Relaxed structures from a DFT study of these cases:
- MoO2Cl2 adsorbed on a full inhibitor layer of pivalic acid (bound by tBuCOOH → C5H9O2* + ½ H2; 3.9 per nm²) on bare TiN(100)
- the reaction MoO2Cl2 → MoO2Cl* + Cl* at a full inhibitor layer of pivalic acid (bound by tBuCOOH → C5H9O2* + ½ H2; 3.9 per nm²) on bare TiN(100)
- the reaction [C5H9O2]* + MoO2Cl2 → Cl* + [C5H9O2]MoO2Cl* at a full inhibitor layer of pivalic acid (bound by tBuCOOH → C5H9O2* + ½ H2; 3.9 per nm²) on bare TiN(100)
- MoO2Cl2 adsorbed on a full inhibitor layer of pivalic acid (bound by tBuCOOH → C5H9O2* + ½ H2; 3.9 per nm²), less one molecule per cell, on bare TiN(100)
- the reaction MoO2Cl2 → MoO2Cl2* (between the inhibitors) at a full inhibitor layer of pivalic acid (bound by tBuCOOH → C5H9O2* + ½ H2; 3.9 per nm²), less one molecule per cell, on bare TiN(100)
- the reaction [C5H9O2]* + MoO2Cl2 → Cl* + [C5H9O2]MoO2Cl* at a full inhibitor layer of pivalic acid (bound by tBuCOOH → C5H9O2* + ½ H2; 3.9 per nm²), less one molecule per cell, on bare TiN(100)

They can include metastable forms and reference structures, such as a clean host or a free molecule. Learned potentials proposed many of the starting structures, and made any amorphous part.

A slab (C30Cl2H54MoN80O14Ti80, net moment 0.5 μB), relaxed in r2SCAN+rVV10 with the first 80 atoms held:
261
Lattice="13.3585 0 0 0 13.3585 0 0 0 30" pbc="T T F"
N 0 0 6
N 6.679 0 6
Ti 4.676 0.668 6
Ti 11.355 0.668 6
N 2.672 1.336 6
N 9.351 1.336 6
Ti 0.668 2.004 6
Ti 7.347 2.004 6
N 5.343 2.672 6
N 12.023 2.672 6
Ti 3.34 3.34 6
Ti 10.019 3.34 6
N 1.336 4.008 6
N 8.015 4.008 6
Ti 6.011 4.676 6
Ti 12.691 4.676 6
N 4.008 5.343 6
N 10.687 5.343 6
Ti 2.004 6.011 6
Ti 8.683 6.011 6
N 0 6.679 6
N 6.679 6.679 6
Ti 4.676 7.347 6
Ti 11.355 7.347 6
N 2.672 8.015 6
N 9.351 8.015 6
Ti 0.668 8.683 6
Ti 7.347 8.683 6
N 5.343 9.351 6
N 12.023 9.351 6
Ti 3.34 10.019 6
Ti 10.019 10.019 6
N 1.336 10.687 6
N 8.015 10.687 6
Ti 6.011 11.355 6
Ti 12.691 11.355 6
N 4.008 12.023 6
N 10.687 12.023 6
Ti 2.004 12.691 6
Ti 8.683 12.691 6
Ti 0 0 8.112
Ti 6.679 0 8.112
N 4.676 0.668 8.112
N 11.355 0.668 8.112
Ti 2.672 1.336 8.112
Ti 9.351 1.336 8.112
N 0.668 2.004 8.112
N 7.347 2.004 8.112
Ti 5.343 2.672 8.112
Ti 12.023 2.672 8.112
N 3.34 3.34 8.112
N 10.019 3.34 8.112
Ti 1.336 4.008 8.112
Ti 8.015 4.008 8.112
N 6.011 4.676 8.112
N 12.691 4.676 8.112
Ti 4.008 5.343 8.112
Ti 10.687 5.343 8.112
N 2.004 6.011 8.112
N 8.683 6.011 8.112
Ti 0 6.679 8.112
Ti 6.679 6.679 8.112
N 4.676 7.347 8.112
N 11.355 7.347 8.112
Ti 2.672 8.015 8.112
Ti 9.351 8.015 8.112
N 0.668 8.683 8.112
N 7.347 8.683 8.112
Ti 5.343 9.351 8.112
Ti 12.023 9.351 8.112
N 3.34 10.019 8.112
N 10.019 10.019 8.112
Ti 1.336 10.687 8.112
Ti 8.015 10.687 8.112
N 6.011 11.355 8.112
N 12.691 11.355 8.112
Ti 4.008 12.023 8.112
Ti 10.687 12.023 8.112
N 2.004 12.691 8.112
N 8.683 12.691 8.112
N 0 0 10.231
Ti 4.688 0.678 10.238
Ti 11.335 0.663 10.216
Ti 0.693 2.005 10.218
N 12.022 2.67 10.233
Ti 3.359 3.314 10.214
Ti 9.999 3.348 10.227
N 1.337 4.01 10.233
Ti 6.028 4.661 10.245
Ti 12.664 4.68 10.219
N 4.014 5.339 10.239
Ti 2.002 6.009 10.223
Ti 8.673 5.995 10.231
N -0.001 6.684 10.237
Ti 11.356 7.349 10.22
Ti 4.702 7.354 10.203
N 2.669 8.013 10.233
N 9.349 8.02 10.242
Ti 0.649 8.71 10.214
Ti 7.335 8.69 10.218
Ti 3.333 10.014 10.229
Ti 10.028 10.046 10.228
Ti 6.021 11.345 10.228
Ti 12.693 11.341 10.216
N 4.012 12.021 10.246
Ti 2.006 12.684 10.231
Ti 8.673 12.695 10.22
N 6.679 -0.001 10.277
N 2.68 1.326 10.253
N 9.344 1.34 10.267
Ti 7.348 2.004 10.258
N 5.353 2.669 10.276
N 8.012 4.002 10.279
N 10.679 5.348 10.255
N 6.684 6.675 10.262
N 5.339 9.354 10.256
N 12.014 9.352 10.251
N 1.337 10.69 10.267
N 8.02 10.687 10.251
N 10.687 12.028 10.259
Ti 0.024 0.003 12.215
Ti 12.039 2.681 12.231
Ti 1.334 4.016 12.218
Ti 4 5.344 12.227
Ti 13.352 6.674 12.228
Ti 2.663 8.014 12.213
Ti 9.361 8.029 12.225
Ti 3.985 12.007 12.236
N 4.688 0.632 12.32
N 11.398 0.692 12.258
N 0.677 2.011 12.343
N 10.039 3.323 12.29
N 3.322 3.37 12.289
N 8.672 6.05 12.309
N 4.644 7.33 12.264
N 11.356 7.351 12.347
N 0.676 8.655 12.303
N 7.369 8.694 12.3
N 5.98 11.329 12.307
N 12.686 11.384 12.284
N 8.69 12.693 12.258
Ti 2.672 1.344 12.372
Ti 9.346 1.338 12.382
N 7.352 1.995 12.404
Ti 5.342 2.66 12.41
Ti 8.026 4.019 12.42
N 6.004 4.677 12.369
N 12.698 4.677 12.371
Ti 10.692 5.346 12.375
N 1.999 6.012 12.375
Ti 6.683 6.691 12.377
Ti 5.349 9.344 12.369
Ti 12.019 9.365 12.371
N 3.324 10.007 12.361
N 10.023 10.027 12.363
Ti 1.313 10.673 12.405
Ti 8.018 10.679 12.367
Ti 10.689 12.03 12.371
N 2.002 12.685 12.376
Ti 6.683 13.328 12.417
O 7.897 10.944 14.347
O 9.718 1.111 14.398
O 2.925 1.538 14.366
H 12.811 2.195 14.427
O 4.926 2.548 14.433
O 8.404 4.247 14.429
O 10.409 5.24 14.372
O 6.384 6.951 14.396
O 5.347 8.933 14.383
O 12.286 9.499 14.364
O 0.952 10.454 14.449
O 10.767 12.499 14.39
O 6.875 12.933 14.452
H 3.267 6.391 14.735
C 10.642 0.336 14.789
C 5.569 7.793 14.886
H 0.08 13.288 14.886
C 3.911 2.043 14.992
H 11.254 2.911 14.994
C 9.374 4.83 14.989
C 13.315 9.889 14.996
C 7.44 11.934 14.992
H 4.615 5.321 15.229
C 12.11 2.295 15.269
C 3.937 6.114 15.56
H 3.156 8.777 15.644
C 11.68 0.905 15.76
H 1.192 7.755 15.846
C 12.895 13.348 15.839
H 8.135 6.945 15.943
H 12.808 7.457 16.001
H 12.665 2.819 16.051
H 9.881 7.219 16.1
C 4.723 7.34 16.068
H 12.607 12.334 16.108
H 4.661 13.316 16.348
H 3.308 5.738 16.37
C 0.301 7.989 16.431
H 9.734 11.624 16.44
H 2.901 -0.001 16.472
C 3.833 1.966 16.507
H 1.662 2.113 16.504
C 9.299 5.161 16.473
C 9.025 6.68 16.513
C 3.754 8.431 16.489
C 0.007 9.506 16.47
H 8.858 10.105 16.5
C 7.569 11.855 16.509
H 0.241 0.369 16.581
H 7.248 4.459 16.596
H 11.213 9.213 16.585
H 6.456 9.998 16.592
H 8.269 0.545 16.654
H 11.457 5.39 16.657
H 2.035 10.273 16.715
H 5.426 11.428 16.712
C 3.822 0.461 16.83
H 5.964 2.336 16.756
H 2.482 3.658 16.769
H 4.282 9.297 16.889
C 8.866 11.129 16.872
H 6.56 0.353 17
C 2.519 2.588 16.979
H 4.95 3.752 17.002
H 6.271 6.129 16.993
C 6.388 11.005 17.005
C 11.037 1.035 17.149
H 10.149 1.665 17.107
H 8.437 3.295 17.145
C 8.187 4.359 17.136
C 12.008 9.699 17.147
C 7.534 13.249 17.125
C 5.013 2.674 17.162
H 10.855 3.836 17.236
C 10.631 4.899 17.172
C 1.081 10.274 17.235
H 11.757 10.756 17.25
C 5.583 6.925 17.261
H 3.089 8.043 17.261
H 0.465 7.628 17.447
H 0.782 11.314 17.379
H 10.749 0.059 17.546
H 8.888 6.994 17.55
H 6.161 7.769 17.645
H 11.753 1.495 17.834
H 3.9 0.311 17.909
H 8.976 11.105 17.959
H 2.428 2.456 18.06
H 4.928 6.568 18.058
H 12.046 9.263 18.148
H 6.419 10.943 18.095
H 4.999 2.494 18.239
H 8.048 4.686 18.168
H 10.585 5.288 18.191
H 1.217 9.826 18.221
H 7.75 13.187 18.194
O 13.327 3.859 18.25
O 2.072 5.752 18.356
Mo 0.829 4.964 19.214
Cl 12.751 6.529 20.065
Cl 1.691 3.894 21.034

A slab (C30Cl2H54MoN80O14Ti80), relaxed in r2SCAN+rVV10 with the first 80 atoms held:
261
Lattice="13.3585 0 0 0 13.3585 0 0 0 30" pbc="T T F"
N 0 0 6
N 6.679 0 6
Ti 4.676 0.668 6
Ti 11.355 0.668 6
N 2.672 1.336 6
N 9.351 1.336 6
Ti 0.668 2.004 6
Ti 7.347 2.004 6
N 5.343 2.672 6
N 12.023 2.672 6
Ti 3.34 3.34 6
Ti 10.019 3.34 6
N 1.336 4.008 6
N 8.015 4.008 6
Ti 6.011 4.676 6
Ti 12.691 4.676 6
N 4.008 5.343 6
N 10.687 5.343 6
Ti 2.004 6.011 6
Ti 8.683 6.011 6
N 0 6.679 6
N 6.679 6.679 6
Ti 4.676 7.347 6
Ti 11.355 7.347 6
N 2.672 8.015 6
N 9.351 8.015 6
Ti 0.668 8.683 6
Ti 7.347 8.683 6
N 5.343 9.351 6
N 12.023 9.351 6
Ti 3.34 10.019 6
Ti 10.019 10.019 6
N 1.336 10.687 6
N 8.015 10.687 6
Ti 6.011 11.355 6
Ti 12.691 11.355 6
N 4.008 12.023 6
N 10.687 12.023 6
Ti 2.004 12.691 6
Ti 8.683 12.691 6
Ti 0 0 8.112
Ti 6.679 0 8.112
N 4.676 0.668 8.112
N 11.355 0.668 8.112
Ti 2.672 1.336 8.112
Ti 9.351 1.336 8.112
N 0.668 2.004 8.112
N 7.347 2.004 8.112
Ti 5.343 2.672 8.112
Ti 12.023 2.672 8.112
N 3.34 3.34 8.112
N 10.019 3.34 8.112
Ti 1.336 4.008 8.112
Ti 8.015 4.008 8.112
N 6.011 4.676 8.112
N 12.691 4.676 8.112
Ti 4.008 5.343 8.112
Ti 10.687 5.343 8.112
N 2.004 6.011 8.112
N 8.683 6.011 8.112
Ti 0 6.679 8.112
Ti 6.679 6.679 8.112
N 4.676 7.347 8.112
N 11.355 7.347 8.112
Ti 2.672 8.015 8.112
Ti 9.351 8.015 8.112
N 0.668 8.683 8.112
N 7.347 8.683 8.112
Ti 5.343 9.351 8.112
Ti 12.023 9.351 8.112
N 3.34 10.019 8.112
N 10.019 10.019 8.112
Ti 1.336 10.687 8.112
Ti 8.015 10.687 8.112
N 6.011 11.355 8.112
N 12.691 11.355 8.112
Ti 4.008 12.023 8.112
Ti 10.687 12.023 8.112
N 2.004 12.691 8.112
N 8.683 12.691 8.112
N 13.357 0.002 10.242
Ti 4.69 0.684 10.226
Ti 11.341 0.677 10.223
Ti 0.675 2.027 10.203
N 12.02 2.667 10.228
Ti 3.336 3.313 10.229
Ti 10.019 3.338 10.219
N 1.347 4.004 10.229
Ti 6.027 4.649 10.238
N 4.007 5.337 10.236
Ti 1.971 5.999 10.208
Ti 8.664 5.998 10.226
Ti 4.699 7.35 10.2
Ti 11.378 7.35 10.225
N 2.667 8.009 10.225
N 9.356 8.02 10.244
Ti 0.647 8.702 10.222
Ti 7.342 8.695 10.213
N 5.339 9.354 10.244
Ti 3.328 10.022 10.225
Ti 10.031 10.049 10.239
Ti 6.024 11.347 10.22
Ti 12.684 11.336 10.231
N 4.01 12.024 10.239
Ti 2.004 12.693 10.234
Ti 8.685 12.692 10.222
N 6.681 0.002 10.262
N 2.673 1.326 10.264
N 9.344 1.338 10.261
Ti 7.35 2.01 10.251
N 5.348 2.67 10.281
N 8.018 4.003 10.281
Ti 12.69 4.665 10.337
N 10.684 5.349 10.253
N 6.681 6.674 10.251
N 13.355 6.681 10.252
N 12.013 9.354 10.262
N 1.333 10.691 10.271
N 8.024 10.691 10.256
N 10.689 12.033 10.28
Ti 4.009 5.333 12.219
N 4.639 7.333 12.242
Ti 2.677 8.031 12.205
Ti 9.353 8.039 12.228
Ti 3.985 12.003 12.226
Ti 0.02 13.357 12.222
N 4.687 0.636 12.298
N 11.381 0.681 12.278
N 0.685 1.973 12.287
N 3.355 3.346 12.29
N 10.017 3.327 12.262
N 12.673 4.668 12.329
N 2.021 6.026 12.303
N 8.676 6.052 12.311
Ti 6.68 6.683 12.341
N 11.339 7.358 12.329
N 0.683 8.68 12.273
N 7.372 8.693 12.29
Ti 5.356 9.354 12.335
N 5.979 11.328 12.283
N 12.683 11.39 12.317
N 8.688 12.693 12.261
Ti 2.689 1.336 12.408
Ti 9.341 1.34 12.39
N 7.345 2.001 12.398
Ti 5.337 2.659 12.442
Ti 1.336 4.014 12.416
Ti 8.016 4.015 12.413
N 6.004 4.672 12.363
Ti 10.647 5.363 12.36
Ti 0.009 6.687 12.391
Ti 12.019 9.373 12.396
N 3.329 10.013 12.356
N 10.018 10.034 12.39
Ti 1.321 10.672 12.418
Ti 8.025 10.686 12.372
Ti 10.68 12.056 12.435
N 2.002 12.682 12.376
Ti 6.682 13.345 12.379
Ti 12.018 2.659 12.488
O 12.012 2.795 14.331
O 1.333 3.968 14.348
O 5.409 8.942 14.331
O 9.525 1.107 14.374
O 2.993 1.409 14.408
O 8.432 4.365 14.449
Mo 12.938 4.448 14.407
O 10.497 5.224 14.413
O 6.27 6.887 14.365
O 12.315 9.513 14.407
O 7.788 10.958 14.378
O 6.74 12.936 14.363
O 4.93 2.522 14.478
H 2.63 7.925 14.491
O 0.992 10.429 14.458
O 10.658 12.552 14.485
H 3.392 5.709 14.599
C 5.425 7.746 14.745
Cl 13.32 6.793 14.804
C 7.105 11.863 14.934
C 10.256 0.286 15.003
C 3.926 1.995 15.047
C 9.351 5.03 14.982
C 13.322 9.953 15.037
H 8.281 7.469 15.055
H 4.869 5.216 15.473
C 3.989 5.855 15.513
H 10.023 7.59 15.451
C 3.084 8.161 15.464
H 3.254 9.233 15.51
H 12.654 1.4 15.692
C 4.332 7.327 15.713
H 4.967 10.402 15.717
H 4.594 12.13 15.683
C 9.039 7.284 15.818
H 10.575 2.827 16.049
H 6.937 5.46 16.188
H 2.323 7.878 16.185
C 5.114 11.344 16.233
H 12.634 13.046 16.159
H 2.461 3.839 16.311
H 3.34 5.526 16.323
C 9.08 5.803 16.266
H 11.58 11.4 16.282
C 10.717 0.691 16.416
C 12.259 0.679 16.403
C 6.616 11.654 16.357
H 1.613 2.334 16.525
H 7.148 9.561 16.462
H 2.779 0.149 16.597
H 6.283 0.405 16.637
C 3.765 2.09 16.569
H 11.078 9.762 16.631
C 13.227 10.008 16.572
H 0.937 11.916 16.637
H 9.105 2.104 16.733
C 10.197 2.089 16.749
H 8.796 7.904 16.684
C 2.491 2.895 16.839
Cl 13.01 4.227 16.792
H 5.917 2.343 16.887
C 7.765 5.346 16.883
H 11.149 6.018 16.903
C 11.819 10.526 16.872
H 4.994 3.828 17.013
H 12.53 7.978 16.984
H 1.944 10.514 16.971
C 7.326 10.48 17.02
C 4.821 7.578 17.149
H 8.405 10.634 17.066
C 0.951 10.94 17.12
H 9.831 12.15 17.145
C 6.819 12.956 17.125
H 7.866 13.232 17.149
C 3.501 0.712 17.19
C 4.97 2.761 17.226
H 7.827 4.294 17.169
H 0.912 8.159 17.209
H 4.669 11.28 17.23
H 4.404 0.128 17.303
C 10.193 5.689 17.301
H 5.028 8.636 17.311
C 13.312 8.661 17.306
H 12.621 0.954 17.396
H 5.722 7.007 17.365
C 10.219 13.091 17.525
H 10.317 4.67 17.661
H 10.541 2.356 17.751
H 7.57 5.929 17.786
H 4.04 7.268 17.848
H 2.415 3.083 17.913
H 11.745 10.764 17.934
H 6.953 10.352 18.039
H 9.441 0.214 18.114
H 9.932 6.327 18.149
H 3.075 0.865 18.184
H 0.797 11.084 18.192
H 6.462 12.854 18.153
H 11.038 12.861 18.205
H 4.901 2.637 18.309
H 13.158 8.872 18.367

A slab (C30Cl2H54MoN80O14Ti80), relaxed in r2SCAN+rVV10 with the first 80 atoms held:
261
Lattice="13.3585 0 0 0 13.3585 0 0 0 30" pbc="T T F"
N 0 0 6
N 6.679 0 6
Ti 4.676 0.668 6
Ti 11.355 0.668 6
N 2.672 1.336 6
N 9.351 1.336 6
Ti 0.668 2.004 6
Ti 7.347 2.004 6
N 5.343 2.672 6
N 12.023 2.672 6
Ti 3.34 3.34 6
Ti 10.019 3.34 6
N 1.336 4.008 6
N 8.015 4.008 6
Ti 6.011 4.676 6
Ti 12.691 4.676 6
N 4.008 5.343 6
N 10.687 5.343 6
Ti 2.004 6.011 6
Ti 8.683 6.011 6
N 0 6.679 6
N 6.679 6.679 6
Ti 4.676 7.347 6
Ti 11.355 7.347 6
N 2.672 8.015 6
N 9.351 8.015 6
Ti 0.668 8.683 6
Ti 7.347 8.683 6
N 5.343 9.351 6
N 12.023 9.351 6
Ti 3.34 10.019 6
Ti 10.019 10.019 6
N 1.336 10.687 6
N 8.015 10.687 6
Ti 6.011 11.355 6
Ti 12.691 11.355 6
N 4.008 12.023 6
N 10.687 12.023 6
Ti 2.004 12.691 6
Ti 8.683 12.691 6
Ti 0 0 8.112
Ti 6.679 0 8.112
N 4.676 0.668 8.112
N 11.355 0.668 8.112
Ti 2.672 1.336 8.112
Ti 9.351 1.336 8.112
N 0.668 2.004 8.112
N 7.347 2.004 8.112
Ti 5.343 2.672 8.112
Ti 12.023 2.672 8.112
N 3.34 3.34 8.112
N 10.019 3.34 8.112
Ti 1.336 4.008 8.112
Ti 8.015 4.008 8.112
N 6.011 4.676 8.112
N 12.691 4.676 8.112
Ti 4.008 5.343 8.112
Ti 10.687 5.343 8.112
N 2.004 6.011 8.112
N 8.683 6.011 8.112
Ti 0 6.679 8.112
Ti 6.679 6.679 8.112
N 4.676 7.347 8.112
N 11.355 7.347 8.112
Ti 2.672 8.015 8.112
Ti 9.351 8.015 8.112
N 0.668 8.683 8.112
N 7.347 8.683 8.112
Ti 5.343 9.351 8.112
Ti 12.023 9.351 8.112
N 3.34 10.019 8.112
N 10.019 10.019 8.112
Ti 1.336 10.687 8.112
Ti 8.015 10.687 8.112
N 6.011 11.355 8.112
N 12.691 11.355 8.112
Ti 4.008 12.023 8.112
Ti 10.687 12.023 8.112
N 2.004 12.691 8.112
N 8.683 12.691 8.112
N 13.357 0.002 10.242
Ti 4.69 0.684 10.226
Ti 11.341 0.677 10.222
Ti 0.676 2.027 10.203
N 12.02 2.666 10.229
Ti 3.337 3.313 10.229
Ti 10.019 3.338 10.218
N 1.347 4.004 10.228
Ti 6.028 4.65 10.238
N 4.008 5.337 10.236
Ti 1.971 5.998 10.208
Ti 8.664 5.998 10.226
Ti 11.379 7.349 10.224
Ti 4.7 7.35 10.2
N 2.667 8.009 10.224
N 9.356 8.02 10.245
Ti 0.646 8.701 10.222
Ti 7.341 8.695 10.213
N 5.339 9.355 10.244
Ti 3.328 10.023 10.224
Ti 10.032 10.05 10.239
Ti 6.024 11.347 10.22
Ti 12.685 11.337 10.231
N 4.011 12.025 10.239
Ti 2.004 12.693 10.234
Ti 8.685 12.693 10.222
N 6.681 0.002 10.262
N 2.674 1.326 10.264
N 9.345 1.338 10.261
Ti 7.35 2.011 10.251
N 5.348 2.67 10.281
N 8.018 4.003 10.28
Ti 12.69 4.665 10.338
N 10.684 5.349 10.253
N 6.682 6.675 10.251
N 13.355 6.68 10.253
N 12.013 9.354 10.262
N 1.333 10.692 10.27
N 8.024 10.691 10.255
N 10.69 12.034 10.28
Ti 0.021 -0.001 12.222
Ti 4.009 5.333 12.219
N 4.639 7.333 12.242
Ti 2.678 8.03 12.204
Ti 9.353 8.039 12.228
Ti 3.985 12.004 12.226
N 4.687 0.636 12.299
N 11.381 0.682 12.279
N 0.684 1.973 12.286
N 3.356 3.347 12.289
N 10.018 3.327 12.262
N 12.675 4.668 12.332
N 2.022 6.026 12.304
N 8.676 6.053 12.311
Ti 6.68 6.684 12.343
N 11.34 7.358 12.33
N 0.683 8.681 12.273
N 7.372 8.693 12.29
Ti 5.355 9.355 12.336
N 5.98 11.328 12.283
N 12.683 11.39 12.317
N 8.689 12.694 12.261
Ti 2.69 1.337 12.408
Ti 9.341 1.34 12.391
N 7.346 2.001 12.398
Ti 5.338 2.659 12.441
Ti 1.337 4.014 12.41
Ti 8.017 4.015 12.413
N 6.004 4.673 12.362
Ti 10.647 5.364 12.36
Ti 0.011 6.687 12.392
Ti 12.019 9.372 12.396
N 3.329 10.014 12.355
N 10.018 10.034 12.39
Ti 1.321 10.672 12.419
Ti 8.026 10.686 12.372
Ti 10.682 12.057 12.435
N 2.002 12.682 12.376
Ti 6.682 13.344 12.379
Ti 12.016 2.656 12.486
O 12.012 2.8 14.329
O 1.335 3.971 14.346
O 5.41 8.945 14.331
O 9.527 1.107 14.376
O 2.995 1.411 14.409
O 8.432 4.36 14.445
Mo 12.943 4.45 14.407
O 10.493 5.228 14.414
O 6.264 6.888 14.367
O 12.313 9.509 14.407
O 7.791 10.957 14.376
O 6.74 12.935 14.362
O 4.932 2.525 14.477
H 2.642 7.974 14.508
O 0.989 10.429 14.461
O 10.66 12.552 14.485
H 3.375 5.739 14.602
C 5.425 7.75 14.749
Cl 13.331 6.792 14.804
C 7.114 11.865 14.935
C 10.26 0.286 15.004
C 3.928 1.998 15.047
C 9.349 5.026 14.982
C 13.32 9.949 15.038
H 8.272 7.46 15.075
H 4.847 5.224 15.473
C 3.975 5.872 15.515
H 10.01 7.588 15.483
C 3.095 8.188 15.486
H 3.277 9.257 15.545
H 12.661 1.396 15.675
C 4.335 7.339 15.723
H 4.61 12.109 15.711
C 9.025 7.271 15.841
H 5.004 10.387 15.763
H 10.585 2.829 16.046
H 6.93 5.437 16.186
H 2.33 7.905 16.203
H 12.644 13.046 16.153
H 2.465 3.842 16.314
H 3.322 5.546 16.325
C 9.072 5.786 16.273
C 5.146 11.337 16.265
H 11.593 11.411 16.286
C 10.728 0.693 16.414
C 12.27 0.68 16.394
C 6.645 11.665 16.365
H 1.617 2.336 16.527
H 7.185 9.576 16.486
H 2.79 0.149 16.596
H 6.281 0.41 16.633
C 3.77 2.093 16.569
H 11.071 9.777 16.618
C 13.222 9.999 16.573
H 9.118 2.108 16.737
C 10.21 2.091 16.748
H 8.773 7.879 16.713
H 0.946 11.898 16.652
C 2.495 2.897 16.841
Cl 13.012 4.227 16.791
H 5.921 2.353 16.88
C 7.757 5.315 16.88
H 11.139 6.003 16.916
C 11.819 10.529 16.871
H 4.994 3.835 17.01
H 12.499 7.978 16.975
H 1.942 10.488 16.983
C 7.374 10.502 17.028
H 8.453 10.656 17.047
H 7.823 4.258 17.147
C 0.951 10.92 17.13
C 6.846 12.978 17.114
H 7.888 13.276 17.102
C 3.51 0.714 17.19
C 4.974 2.768 17.222
C 4.836 7.573 17.158
H 0.883 8.133 17.203
H 9.848 12.154 17.156
H 4.415 0.134 17.303
C 10.184 5.666 17.309
H 5.061 8.627 17.326
C 13.29 8.648 17.301
H 4.714 11.281 17.268
H 12.638 0.962 17.383
H 5.729 6.987 17.364
C 10.234 13.098 17.53
H 10.559 2.359 17.748
H 10.31 4.644 17.659
H 7.559 5.88 17.793
H 2.42 3.084 17.914
H 4.055 7.272 17.86
H 11.741 10.76 17.933
H 9.456 0.221 18.119
H 7.024 10.386 18.056
H 3.083 0.865 18.184
H 9.92 6.294 18.163
H 0.794 11.058 18.202
H 6.523 12.881 18.153
H 11.056 12.872 18.208
H 4.91 2.644 18.306
H 13.137 8.856 18.363
